Relaxed structures from a DFT study of an O vacancy near the interface of amorphous Al2O3 on bixbyite In2O3(001)

They can include metastable forms and reference structures, such as a clean host or a free molecule. Learned potentials proposed many of the starting structures, and made any amorphous part.

A reaction's end (Al44H2In48O137, charge +2), relaxed in r2SCAN:
231
Lattice="10.1571 0 0 0 10.1571 0 0 0 26.5713" pbc="T T T"
O 6.506 4.053 0.102
O 1.961 4.527 0.264
O 3.879 9.485 0.321
In 2.682 7.782 0.942
In 7.874 2.702 1.107
In 0.083 4.969 1.074
In 7.599 7.766 1.137
In 0.214 9.844 1.055
In 5.289 0.575 1.233
In 2.706 2.793 1.22
In 5.347 5.437 1.249
O 9.312 1.247 2.085
O 1.203 6.445 2.125
O 6.305 9.103 2.131
O 4.207 4.033 2.221
O 4.006 6.795 2.326
O 1.72 9.172 2.4
O 3.663 1.339 2.533
O 8.743 4.134 2.476
O 6.794 6.34 2.52
O 9.075 8.665 2.459
O 6.507 1.744 2.612
O 1.375 3.632 2.675
In 7.824 0.122 3.308
In 2.66 5.243 3.293
In 0.479 7.759 3.63
In 4.918 2.672 3.746
In 9.981 2.667 3.664
In 5.521 7.753 3.654
In 2.668 0.147 3.971
In 7.79 5.215 4.045
O 1.35 1.688 4.823
O 6.445 3.662 4.83
O 9.111 6.799 4.794
O 4.009 8.717 4.751
O 6.798 9.183 4.85
O 8.746 1.253 4.867
O 3.656 4.129 4.901
O 1.731 6.341 4.866
O 6.322 6.426 5.235
O 1.254 9.095 5.2
O 4.109 1.323 5.271
O 9.205 4.014 5.254
In 0.157 0.476 6.201
In 2.69 2.686 6.2
In 7.782 2.673 6.212
In 5.225 4.878 6.22
In 0.165 5.565 6.187
In 2.675 7.759 6.184
In 7.761 7.763 6.186
In 5.239 9.951 6.184
O 6.347 1.335 7.199
O 1.261 4.021 7.196
O 4.101 6.415 7.177
O 9.191 9.101 7.18
O 8.738 6.334 7.547
O 3.655 9.179 7.536
O 1.725 1.258 7.575
O 9.113 1.706 7.649
O 6.8 4.091 7.567
O 1.346 6.793 7.631
O 6.426 8.731 7.621
O 4.029 3.633 7.676
In 7.763 0.14 8.39
In 2.678 5.21 8.384
In 0.506 2.67 8.738
In 9.953 7.749 8.719
In 4.874 7.765 8.702
In 5.584 2.666 8.757
In 2.701 0.136 9.073
In 7.787 5.205 9.066
O 6.418 6.79 9.816
O 4.05 1.684 9.93
O 9.128 3.62 9.903
O 3.627 6.345 9.922
O 1.333 8.724 9.86
O 8.728 9.179 9.946
O 6.809 1.227 9.988
O 1.724 4.098 9.974
O 1.273 1.321 10.345
O 6.398 4.009 10.325
O 9.193 6.399 10.332
O 4.112 9.104 10.325
In 5.222 5.558 11.177
In 2.666 7.767 11.233
In 7.74 7.757 11.235
In 5.22 0.471 11.321
In 2.694 2.641 11.285
In 7.8 2.662 11.288
In 0.147 4.84 11.273
In 0.146 9.939 11.264
O 4.144 4.003 12.133
O 9.241 1.331 12.348
O 1.216 6.381 12.323
O 6.317 9.084 12.317
O 6.768 6.321 12.55
O 3.998 6.811 12.62
O 1.689 9.119 12.644
O 6.47 1.734 12.728
O 1.391 3.602 12.731
O 8.812 4.06 12.737
O 9.101 8.719 12.671
O 3.648 1.263 12.831
In 2.719 5.241 13.349
In 7.778 0.099 13.409
In 4.924 2.783 13.759
In 5.496 7.632 13.801
In 0.42 7.672 13.806
In 10.12 2.623 13.869
In 7.785 5.285 14.074
In 2.624 10.128 14.211
O 3.748 4.2 14.797
O 8.845 6.925 14.835
O 4.224 8.992 14.936
O 6.648 3.595 15.016
O 6.898 9.04 15.048
O 8.745 1.076 15.147
O 1.216 1.356 15.121
O 6.096 6.168 15.25
O 2.109 6.302 15.201
O 5.402 1.364 15.394
O 1.133 8.874 15.426
O 9.168 3.728 15.573
Al 7.837 2.483 15.799
Al 5.479 9.803 15.841
Al 7.999 7.987 16.003
Al 0.044 0.103 16.11
H 4.846 1.768 16.09
Al 6.016 4.753 16.285
Al 2.995 4.929 16.259
O 1.486 3.915 16.378
H 3.317 1.55 16.568
Al 1.632 7.25 16.677
Al 1.834 2.186 16.802
Al 10.067 4.69 16.831
O 9.147 9.013 16.905
O 4.588 4.105 17.097
O 0.048 6.446 17.155
O 7.31 2.111 17.427
O 7.468 4.825 17.393
O 7.07 7.547 17.416
O 0.604 1.076 17.542
O 5.654 9.851 17.549
O 2.808 6.112 17.623
O 1.425 8.47 18.01
O 9.709 3.914 18.436
Al 9.839 8.103 18.392
O 2.366 2.876 18.492
Al 7.554 6.226 18.486
Al 6.51 0.89 18.638
Al 4.108 3.251 18.566
Al 7.963 3.318 18.619
Al 5.887 8.313 18.663
O 4.14 8.014 18.949
Al 0.742 0.715 19.301
O 4.972 1.837 19.294
Al 2.592 8.727 19.328
Al 3.323 6.239 19.399
Al 1.052 3.62 19.464
O 6.227 6.692 19.502
O 8.902 6.92 19.473
O 6.836 9.543 19.628
O 9.725 9.532 19.61
O 2.452 0.284 19.72
O 6.861 4.092 19.731
O 4.244 4.612 19.655
O 7.715 1.752 19.812
O 0.304 2.178 20.222
O 1.861 4.916 20.307
O 2.084 7.35 20.287
Al 5.902 5.412 20.684
Al 8.266 9.757 20.698
Al 3.945 1.038 20.752
Al 6.468 2.681 20.903
O 4.271 6.313 21.225
Al 8.572 6.762 21.293
Al 3.666 4.267 21.43
O 3.094 2.498 21.487
Al 9.282 2.306 21.615
O 5.573 1.275 21.67
Al 1.658 6.208 21.67
O 5.419 3.987 21.802
O 7.293 5.705 21.801
O 7.902 8.355 21.804
O 3.746 9.537 21.751
O 9.109 0.565 21.992
O 10.054 6.127 22.029
O 7.762 2.997 22.072
Al 3.988 7.765 22.217
O 0.163 3.425 22.518
O 2.51 4.698 22.726
Al 1.841 2.877 22.833
O 1.459 0.991 22.899
O 2.39 7.401 22.86
Al 6.945 4.253 23.119
Al 2.915 0.033 23.177
Al 10.139 0.094 23.39
Al 5.735 1.208 23.439
Al 9.96 4.976 23.441
Al 6.943 8.293 23.365
O 5.221 7.76 23.495
O 0.097 8.595 23.939
O 6.903 10.038 23.954
O 4.103 0.965 24.072
O 6.175 2.746 24.141
O 8.435 4.67 24.192
O 6.123 5.407 24.186
O 7.953 7.373 24.443
O 1.667 3.156 24.605
O 0.862 5.899 24.573
Al 1.756 7.74 24.551
O 2.494 9.39 24.635
O 9.481 1.086 24.755
Al 4.835 6.376 24.906
Al 2.34 4.89 25.154
O 4.12 4.604 25.326
Al 7.487 5.792 25.294
Al 7.92 0.372 25.365
O 3.139 6.835 25.439
Al 9.448 7.787 25.395
Al 0.47 2.263 25.575
Al 5.284 3.284 25.568
Al 3.238 0.497 25.733
O 6.026 6.756 26.298
O 0.885 8.098 26.308
O 8.611 9.169 26.298
O 4.229 2.018 26.413
O 1.595 1.18 26.519
O 6.935 1.196 26.5
O 9.592 3.237 26.554
O 8.799 6.355 26.551

A reaction's end (Al44H2In48O137, charge +2), relaxed in r2SCAN:
231
Lattice="10.1571 0 0 0 10.1571 0 0 0 26.5713" pbc="T T T"
O 6.505 4.062 0.099
O 1.97 4.535 0.279
O 3.883 9.489 0.325
In 2.682 7.789 0.947
In 7.879 2.713 1.105
In 0.085 4.978 1.077
In 7.606 7.771 1.137
In 0.217 9.85 1.058
In 5.295 0.582 1.233
In 2.71 2.795 1.232
In 5.351 5.445 1.248
O 9.314 1.255 2.079
O 1.204 6.451 2.127
O 6.309 9.107 2.126
O 4.212 4.039 2.221
O 4.009 6.801 2.324
O 1.722 9.178 2.401
O 3.668 1.341 2.534
O 8.746 4.142 2.472
O 6.798 6.346 2.515
O 9.079 8.672 2.459
O 6.511 1.75 2.609
O 1.377 3.638 2.679
In 7.826 0.128 3.307
In 2.663 5.248 3.296
In 0.481 7.764 3.634
In 4.922 2.675 3.747
In 9.982 2.67 3.666
In 5.523 7.758 3.654
In 2.672 0.149 3.975
In 7.791 5.219 4.044
O 1.351 1.689 4.822
O 6.448 3.666 4.823
O 9.113 6.8 4.79
O 4.009 8.716 4.753
O 6.799 9.186 4.847
O 8.748 1.257 4.862
O 3.658 4.131 4.9
O 1.734 6.344 4.868
O 6.321 6.428 5.229
O 1.258 9.096 5.202
O 4.11 1.324 5.269
O 9.207 4.017 5.251
In 0.158 0.477 6.2
In 2.691 2.687 6.199
In 7.783 2.675 6.209
In 5.225 4.881 6.218
In 0.166 5.566 6.189
In 2.677 7.76 6.191
In 7.76 7.764 6.183
In 5.236 9.949 6.186
O 6.345 1.336 7.187
O 1.265 4.023 7.194
O 4.103 6.415 7.184
O 9.191 9.099 7.173
O 8.735 6.336 7.54
O 3.656 9.179 7.542
O 1.728 1.257 7.575
O 9.116 1.702 7.638
O 6.796 4.093 7.554
O 1.347 6.791 7.634
O 6.424 8.727 7.619
O 4.025 3.631 7.671
In 7.763 0.138 8.38
In 2.68 5.209 8.39
In 0.509 2.671 8.731
In 5.575 2.664 8.748
In 4.875 7.763 8.713
In 9.951 7.752 8.718
In 2.696 0.136 9.08
In 7.778 5.21 9.057
O 6.415 6.787 9.829
O 4.038 1.691 9.944
O 9.124 3.626 9.859
O 3.634 6.335 9.934
O 1.329 8.724 9.862
O 8.72 9.181 9.941
O 6.804 1.227 9.963
O 1.727 4.097 9.98
O 1.267 1.325 10.347
O 6.379 4.013 10.299
O 9.196 6.404 10.321
O 4.103 9.103 10.33
In 5.23 5.545 11.205
In 7.74 7.746 11.24
In 2.663 7.752 11.232
In 5.219 0.477 11.309
In 2.682 2.645 11.31
In 7.796 2.672 11.254
In 0.139 4.839 11.262
In 0.129 9.953 11.255
O 4.146 3.993 12.175
O 1.214 6.375 12.339
O 6.302 9.081 12.302
O 9.238 1.341 12.377
O 8.763 4.077 12.635
O 6.786 6.314 12.579
O 3.99 6.8 12.639
O 1.676 9.115 12.623
O 6.46 1.758 12.668
O 1.361 3.594 12.742
O 9.092 8.732 12.655
O 3.636 1.266 12.868
In 7.75 0.105 13.379
In 2.707 5.219 13.366
In 4.93 2.748 13.81
In 5.503 7.621 13.805
In 0.412 7.693 13.794
In 10.014 2.716 13.901
In 7.85 5.268 14.109
In 2.592 10.121 14.179
O 3.68 4.133 14.832
O 8.872 6.972 14.836
O 4.214 9.034 14.932
O 6.917 8.995 15.014
O 6.656 3.602 15.051
O 8.733 1.136 15.172
O 1.287 1.467 15.23
O 2.158 6.366 15.229
O 5.749 1.288 15.284
O 6.074 6.16 15.254
O 9.253 4.086 15.357
O 1.103 8.972 15.393
Al 7.277 2.066 15.747
Al 5.513 9.81 15.798
Al 8.031 8.016 15.991
Al 0.008 0.156 16.118
Al 6.038 4.763 16.287
Al 3.02 4.976 16.273
O 1.468 4.036 16.41
H 3.62 1.355 16.531
Al 10.037 4.833 16.747
Al 1.666 7.288 16.709
Al 1.577 2.337 16.828
O 9.137 9.066 16.915
H 3.38 0.918 17.097
O 4.607 4.121 17.112
O 0.051 6.553 17.182
O 7.5 4.862 17.394
O 7.082 7.572 17.385
O 7.281 2.065 17.504
O 5.625 9.827 17.521
O 0.534 1.116 17.582
O 2.822 6.139 17.648
O 1.442 8.533 18.01
O 9.732 3.923 18.333
O 2.391 2.85 18.402
Al 9.842 8.151 18.394
Al 7.972 3.402 18.473
Al 7.588 6.288 18.454
Al 4.148 3.25 18.573
Al 5.848 8.277 18.623
Al 6.467 0.824 18.68
O 4.119 8.022 18.973
Al 0.707 0.725 19.337
O 4.933 1.788 19.29
Al 1.052 3.648 19.41
Al 3.313 6.24 19.426
O 6.186 6.606 19.406
Al 2.581 8.745 19.363
O 8.9 6.955 19.472
O 6.767 9.447 19.62
O 9.699 9.552 19.617
O 2.426 0.309 19.727
O 6.868 3.951 19.702
O 4.242 4.587 19.674
O 7.686 1.517 19.947
O 0.293 2.231 20.201
O 1.843 4.945 20.243
O 2.069 7.364 20.302
Al 5.925 5.362 20.634
Al 8.195 9.869 20.674
Al 3.935 1.036 20.768
Al 6.511 2.614 20.923
O 4.281 6.306 21.21
Al 8.574 6.816 21.293
O 3.099 2.508 21.485
Al 3.708 4.26 21.45
Al 9.307 2.314 21.638
O 5.552 1.264 21.697
O 7.311 5.704 21.732
Al 1.655 6.206 21.669
O 3.726 9.535 21.742
O 5.455 3.974 21.795
O 7.886 8.404 21.797
O 9.152 0.575 22.004
O 10.051 6.146 22.028
O 7.783 2.995 22.085
Al 3.995 7.76 22.207
O 0.177 3.439 22.534
O 2.508 4.706 22.684
Al 1.852 2.889 22.838
O 1.479 1.003 22.908
O 2.403 7.393 22.863
Al 6.947 4.262 23.106
Al 2.921 0.028 23.187
Al 0 0.097 23.397
Al 9.96 4.993 23.439
Al 6.944 8.324 23.358
Al 5.733 1.215 23.462
O 5.221 7.783 23.489
O 0.108 8.595 23.941
O 6.909 10.059 23.964
O 4.104 0.961 24.085
O 6.17 2.762 24.141
O 8.43 4.69 24.179
O 6.125 5.433 24.155
O 7.955 7.394 24.431
O 1.692 3.169 24.61
O 0.875 5.897 24.57
Al 1.76 7.739 24.552
O 2.493 9.39 24.643
O 9.498 1.092 24.762
Al 4.838 6.388 24.899
Al 2.347 4.902 25.177
O 4.128 4.613 25.313
Al 7.484 5.815 25.278
Al 7.933 0.387 25.369
O 3.142 6.837 25.445
Al 9.448 7.802 25.395
Al 0.485 2.276 25.575
Al 5.284 3.289 25.574
Al 3.237 0.501 25.741
O 6.029 6.761 26.288
O 0.886 8.1 26.311
O 8.614 9.181 26.299
O 4.231 2.026 26.416
O 1.602 1.189 26.524
O 6.939 1.212 26.496
O 9.599 3.252 26.546
O 8.8 6.366 26.539

A reaction's end (Al44H2In48O137, charge +2), relaxed in r2SCAN:
231
Lattice="10.1571 0 0 0 10.1571 0 0 0 26.5713" pbc="T T T"
O 6.489 4.055 0.109
O 1.964 4.525 0.288
O 3.879 9.487 0.335
In 2.678 7.788 0.956
In 7.873 2.712 1.108
In 0.08 4.976 1.087
In 7.604 7.773 1.144
In 0.212 9.849 1.063
In 5.291 0.582 1.239
In 2.704 2.79 1.246
In 5.351 5.447 1.261
O 9.31 1.257 2.082
O 1.201 6.452 2.131
O 6.307 9.109 2.131
O 4.206 4.04 2.225
O 4.008 6.802 2.333
O 1.719 9.181 2.405
O 3.666 1.341 2.541
O 8.739 4.144 2.475
O 6.799 6.35 2.52
O 9.077 8.674 2.462
O 6.507 1.752 2.612
O 1.37 3.642 2.686
In 7.824 0.132 3.313
In 2.66 5.251 3.304
In 0.48 7.768 3.64
In 9.977 2.674 3.673
In 5.521 7.764 3.661
In 4.921 2.679 3.753
In 2.669 0.154 3.982
In 7.791 5.225 4.051
O 1.35 1.697 4.826
O 6.447 3.674 4.825
O 9.111 6.808 4.793
O 4.008 8.724 4.756
O 6.797 9.193 4.85
O 8.746 1.264 4.865
O 3.658 4.138 4.903
O 1.732 6.353 4.872
O 6.321 6.436 5.232
O 1.255 9.104 5.206
O 4.107 1.332 5.274
O 9.207 4.025 5.254
In 0.158 0.487 6.207
In 2.689 2.697 6.204
In 7.782 2.685 6.215
In 5.224 4.89 6.223
In 0.165 5.577 6.195
In 2.676 7.769 6.197
In 7.76 7.774 6.189
In 5.236 9.959 6.191
O 6.345 1.347 7.187
O 1.266 4.035 7.196
O 4.103 6.427 7.184
O 9.191 9.11 7.176
O 8.737 6.35 7.542
O 3.655 9.191 7.545
O 1.727 1.269 7.577
O 9.117 1.714 7.641
O 6.798 4.106 7.554
O 1.346 6.804 7.638
O 6.423 8.739 7.621
O 4.025 3.644 7.673
In 7.763 0.149 8.385
In 2.681 5.223 8.395
In 0.509 2.685 8.736
In 4.874 7.777 8.717
In 9.954 7.767 8.725
In 5.576 2.676 8.75
In 2.699 0.153 9.084
In 7.78 5.225 9.059
O 6.418 6.805 9.83
O 4.038 1.706 9.943
O 9.127 3.647 9.858
O 3.632 6.357 9.932
O 1.332 8.744 9.866
O 8.724 9.195 9.944
O 6.804 1.241 9.961
O 1.727 4.112 9.981
O 1.27 1.344 10.35
O 6.381 4.028 10.293
O 9.199 6.42 10.323
O 4.108 9.123 10.334
In 5.23 5.557 11.197
In 2.665 7.781 11.241
In 7.746 7.76 11.245
In 5.219 0.498 11.316
In 2.684 2.662 11.314
In 7.8 2.692 11.25
In 0.147 4.859 11.267
In 0.135 9.972 11.262
O 4.143 4.008 12.164
O 1.219 6.403 12.334
O 6.309 9.099 12.312
O 9.232 1.364 12.358
O 8.777 4.091 12.636
O 6.796 6.312 12.573
O 3.996 6.816 12.624
O 1.679 9.147 12.642
O 6.456 1.783 12.656
O 9.093 8.757 12.658
O 1.383 3.624 12.758
O 3.642 1.295 12.876
In 7.756 0.138 13.374
In 2.715 5.248 13.367
In 4.932 2.778 13.805
In 5.514 7.614 13.781
In 0.418 7.716 13.794
In 10.027 2.717 13.899
In 7.881 5.282 14.118
In 2.569 0.024 14.213
O 3.861 4.316 14.823
O 8.863 7.01 14.819
O 4.192 9.03 14.876
O 6.894 9.027 15.03
O 1.143 1.397 15.109
O 6.672 3.633 15.05
O 8.682 1.126 15.172
O 2.111 6.319 15.235
O 5.778 1.331 15.256
O 6.143 6.231 15.271
O 9.278 4.096 15.358
O 1.122 8.913 15.444
Al 7.29 2.1 15.748
Al 5.471 9.863 15.664
Al 7.994 8.014 15.979
Al 10.154 0.161 16.096
Al 5.969 4.789 16.235
Al 3.028 4.963 16.28
O 1.56 3.913 16.378
H 3.303 1.426 16.469
Al 0.001 4.778 16.714
Al 1.633 7.308 16.678
Al 1.843 2.166 16.765
O 9.118 9.058 16.904
O 4.596 4.131 17.139
O 0.045 6.516 17.161
O 7.422 4.89 17.379
O 7.023 7.637 17.399
O 0.602 1.089 17.535
O 7.301 2.061 17.527
O 5.423 9.929 17.473
O 2.806 6.139 17.648
H 4.52 0.065 17.691
O 1.428 8.499 18.041
O 9.717 3.951 18.308
Al 7.961 3.487 18.412
Al 7.599 6.313 18.407
Al 9.834 8.166 18.384
O 2.376 2.835 18.474
Al 4.116 3.207 18.559
Al 6.518 0.9 18.745
Al 5.839 8.186 18.704
O 4.121 8.084 18.964
Al 0.724 0.736 19.29
O 4.924 1.735 19.271
Al 1.029 3.631 19.377
Al 3.211 6.139 19.439
O 6.21 6.569 19.414
Al 2.561 8.723 19.387
O 8.889 6.972 19.455
O 6.781 9.452 19.506
O 9.696 9.569 19.599
O 2.425 0.29 19.743
O 6.876 3.897 19.711
O 4.231 4.535 19.694
O 7.681 1.464 20.038
O 0.264 2.222 20.18
O 1.8 4.962 20.2
O 2.087 7.351 20.337
Al 5.923 5.326 20.633
Al 8.208 9.862 20.668
Al 3.917 1.013 20.779
Al 6.527 2.602 20.972
O 4.288 6.282 21.2
Al 8.561 6.803 21.281
O 3.104 2.485 21.509
Al 3.728 4.221 21.471
Al 9.303 2.288 21.629
O 5.538 1.253 21.705
O 7.311 5.682 21.727
Al 1.643 6.184 21.686
O 5.468 3.954 21.813
O 7.842 8.396 21.762
O 3.724 9.515 21.754
O 9.164 0.549 22.014
O 10.036 6.138 22.029
O 7.793 2.977 22.125
Al 3.983 7.732 22.202
O 0.171 3.423 22.527
O 2.491 4.691 22.649
Al 1.841 2.872 22.839
O 1.483 0.991 22.922
O 2.402 7.368 22.88
Al 6.952 4.252 23.127
Al 2.923 0.009 23.2
Al 0.005 0.088 23.409
Al 9.953 4.976 23.44
Al 6.93 8.32 23.353
Al 5.725 1.205 23.474
O 5.211 7.77 23.486
O 0.106 8.582 23.943
O 6.904 10.051 23.964
O 4.101 0.945 24.099
O 6.161 2.753 24.152
O 8.428 4.688 24.192
O 6.123 5.43 24.159
O 7.95 7.395 24.422
O 1.683 3.167 24.609
O 0.876 5.879 24.565
Al 1.756 7.726 24.565
O 2.487 9.378 24.656
O 9.497 1.085 24.769
Al 4.83 6.379 24.902
Al 2.337 4.893 25.191
O 4.115 4.603 25.29
Al 7.478 5.822 25.281
Al 7.927 0.384 25.371
Al 9.44 7.802 25.397
O 3.137 6.829 25.463
Al 0.479 2.273 25.581
Al 5.271 3.283 25.581
Al 3.23 0.495 25.752
O 6.024 6.755 26.289
O 0.878 8.091 26.316
O 8.607 9.178 26.301
O 4.22 2.023 26.423
O 1.595 1.186 26.529
O 6.933 1.209 26.498
O 9.593 3.252 26.55
O 8.792 6.368 26.538

A reaction's end (Al44H2In48O137, charge +2), relaxed in r2SCAN:
231
Lattice="10.1571 0 0 0 10.1571 0 0 0 26.5713" pbc="T T T"
O 6.505 4.062 0.1
O 1.969 4.535 0.282
O 3.882 9.49 0.327
In 2.681 7.79 0.949
In 7.878 2.714 1.106
In 0.084 4.979 1.079
In 7.605 7.772 1.139
In 0.216 9.851 1.06
In 5.294 0.583 1.234
In 2.709 2.795 1.234
In 5.35 5.445 1.25
O 9.314 1.256 2.081
O 1.204 6.452 2.13
O 6.309 9.108 2.128
O 4.211 4.039 2.223
O 4.009 6.801 2.326
O 1.722 9.179 2.403
O 3.667 1.341 2.536
O 8.745 4.143 2.474
O 6.798 6.347 2.518
O 9.078 8.673 2.461
O 6.51 1.751 2.61
O 1.376 3.638 2.681
In 7.825 0.129 3.309
In 2.662 5.249 3.298
In 0.48 7.765 3.636
In 4.922 2.676 3.749
In 9.982 2.671 3.668
In 5.522 7.759 3.655
In 2.671 0.15 3.977
In 7.791 5.22 4.046
O 1.351 1.691 4.824
O 6.447 3.668 4.825
O 9.112 6.802 4.792
O 4.009 8.718 4.755
O 6.798 9.187 4.849
O 8.748 1.258 4.863
O 3.658 4.132 4.901
O 1.733 6.346 4.87
O 6.321 6.43 5.231
O 1.257 9.098 5.204
O 4.109 1.325 5.271
O 9.207 4.018 5.253
In 0.158 0.479 6.202
In 2.69 2.688 6.201
In 7.782 2.677 6.211
In 5.224 4.883 6.22
In 0.165 5.568 6.191
In 2.677 7.761 6.193
In 7.76 7.766 6.185
In 5.236 9.951 6.188
O 6.344 1.338 7.19
O 1.264 4.025 7.196
O 4.103 6.417 7.185
O 9.191 9.101 7.175
O 8.736 6.339 7.542
O 3.655 9.181 7.544
O 1.727 1.26 7.577
O 9.116 1.704 7.64
O 6.796 4.095 7.556
O 1.347 6.794 7.636
O 6.424 8.729 7.622
O 4.025 3.634 7.673
In 7.763 0.141 8.382
In 2.68 5.212 8.392
In 0.508 2.673 8.733
In 4.875 7.765 8.715
In 9.952 7.755 8.72
In 5.575 2.667 8.75
In 2.696 0.139 9.082
In 7.778 5.212 9.058
O 6.415 6.79 9.83
O 4.038 1.694 9.946
O 9.123 3.628 9.862
O 3.634 6.338 9.936
O 1.329 8.727 9.865
O 8.721 9.185 9.943
O 6.804 1.23 9.966
O 1.726 4.101 9.982
O 1.268 1.329 10.35
O 6.378 4.016 10.3
O 9.196 6.407 10.321
O 4.104 9.107 10.332
In 5.229 5.547 11.207
In 7.741 7.749 11.24
In 2.664 7.756 11.235
In 5.219 0.482 11.312
In 2.683 2.65 11.311
In 7.794 2.676 11.258
In 0.139 4.843 11.262
In 0.131 9.956 11.258
O 4.145 3.995 12.178
O 1.213 6.38 12.341
O 6.304 9.085 12.3
O 9.239 1.345 12.38
O 8.762 4.082 12.636
O 6.787 6.317 12.579
O 3.991 6.803 12.639
O 1.677 9.12 12.628
O 6.459 1.761 12.675
O 1.361 3.598 12.744
O 9.094 8.735 12.657
O 3.635 1.271 12.868
In 7.751 0.108 13.379
In 2.706 5.226 13.365
In 4.924 2.75 13.82
In 5.505 7.625 13.803
In 0.415 7.699 13.801
In 10.013 2.723 13.902
In 7.852 5.274 14.109
In 2.595 10.13 14.182
O 3.684 4.152 14.833
O 8.872 6.979 14.84
O 4.215 9.032 14.924
O 6.914 9.005 15.014
O 6.657 3.606 15.053
O 8.73 1.143 15.174
O 1.297 1.477 15.241
O 2.148 6.376 15.233
O 5.734 1.298 15.295
O 6.083 6.168 15.255
O 9.257 4.095 15.355
O 1.099 8.99 15.397
Al 7.268 2.067 15.75
Al 5.505 9.818 15.796
Al 8.022 8.019 15.991
Al 10.15 0.162 16.123
Al 6.04 4.769 16.286
Al 3.018 4.982 16.276
O 1.466 4.045 16.419
Al 10.034 4.84 16.75
Al 1.663 7.29 16.718
Al 1.559 2.342 16.834
H 2.909 0.381 16.922
O 9.129 9.067 16.918
O 4.61 4.13 17.112
H 3.521 0.713 17.2
O 0.048 6.558 17.19
O 7.503 4.864 17.395
O 7.078 7.573 17.388
O 7.282 2.067 17.507
O 5.638 9.829 17.518
O 0.504 1.128 17.588
O 2.825 6.145 17.65
O 1.435 8.538 18.016
O 9.735 3.923 18.332
O 2.402 2.832 18.389
Al 9.835 8.152 18.396
Al 7.973 3.404 18.473
Al 7.584 6.29 18.457
Al 4.155 3.248 18.567
Al 5.845 8.279 18.625
Al 6.47 0.823 18.682
O 4.114 8.032 18.975
Al 0.696 0.723 19.341
O 4.926 1.779 19.282
Al 1.056 3.642 19.406
Al 3.317 6.243 19.427
O 6.178 6.604 19.404
Al 2.574 8.747 19.372
O 8.894 6.955 19.475
O 6.762 9.446 19.626
O 9.69 9.55 19.62
O 6.866 3.948 19.701
O 4.241 4.583 19.673
O 2.407 0.305 19.753
O 7.684 1.516 19.95
O 0.291 2.233 20.203
O 1.845 4.938 20.24
O 2.067 7.359 20.302
Al 5.923 5.36 20.635
Al 8.19 9.867 20.679
Al 3.928 1.033 20.768
Al 6.511 2.614 20.926
O 4.279 6.306 21.209
Al 8.572 6.815 21.296
Al 3.705 4.256 21.448
O 3.097 2.506 21.486
Al 9.306 2.314 21.64
O 5.548 1.266 21.696
O 7.309 5.703 21.732
Al 1.655 6.202 21.669
O 3.728 9.532 21.746
O 5.453 3.974 21.795
O 7.885 8.403 21.802
O 9.151 0.576 22.006
O 10.05 6.143 22.029
O 7.782 2.996 22.087
Al 3.994 7.757 22.21
O 0.176 3.437 22.539
O 2.506 4.705 22.681
Al 1.851 2.888 22.841
O 1.478 1.003 22.913
O 2.401 7.391 22.864
Al 6.945 4.262 23.108
Al 2.92 0.026 23.189
Al 10.156 0.097 23.399
Al 9.959 4.992 23.441
Al 6.942 8.323 23.361
Al 5.73 1.215 23.462
O 5.219 7.78 23.492
O 0.107 8.594 23.942
O 6.906 10.059 23.965
O 4.102 0.961 24.087
O 6.168 2.762 24.142
O 8.429 4.69 24.18
O 6.124 5.433 24.157
O 7.954 7.393 24.434
O 1.692 3.17 24.612
O 0.874 5.896 24.571
Al 1.758 7.737 24.553
O 2.493 9.388 24.645
O 9.497 1.092 24.764
Al 4.836 6.387 24.901
Al 2.346 4.902 25.181
O 4.127 4.612 25.314
Al 7.482 5.814 25.281
Al 7.931 0.387 25.37
O 3.14 6.836 25.447
Al 9.447 7.802 25.397
Al 0.484 2.276 25.576
Al 5.284 3.288 25.575
Al 3.236 0.501 25.743
O 6.028 6.76 26.29
O 0.884 8.1 26.313
O 8.613 9.181 26.301
O 4.23 2.026 26.418
O 1.601 1.189 26.525
O 6.937 1.213 26.497
O 9.599 3.252 26.548
O 8.799 6.366 26.541
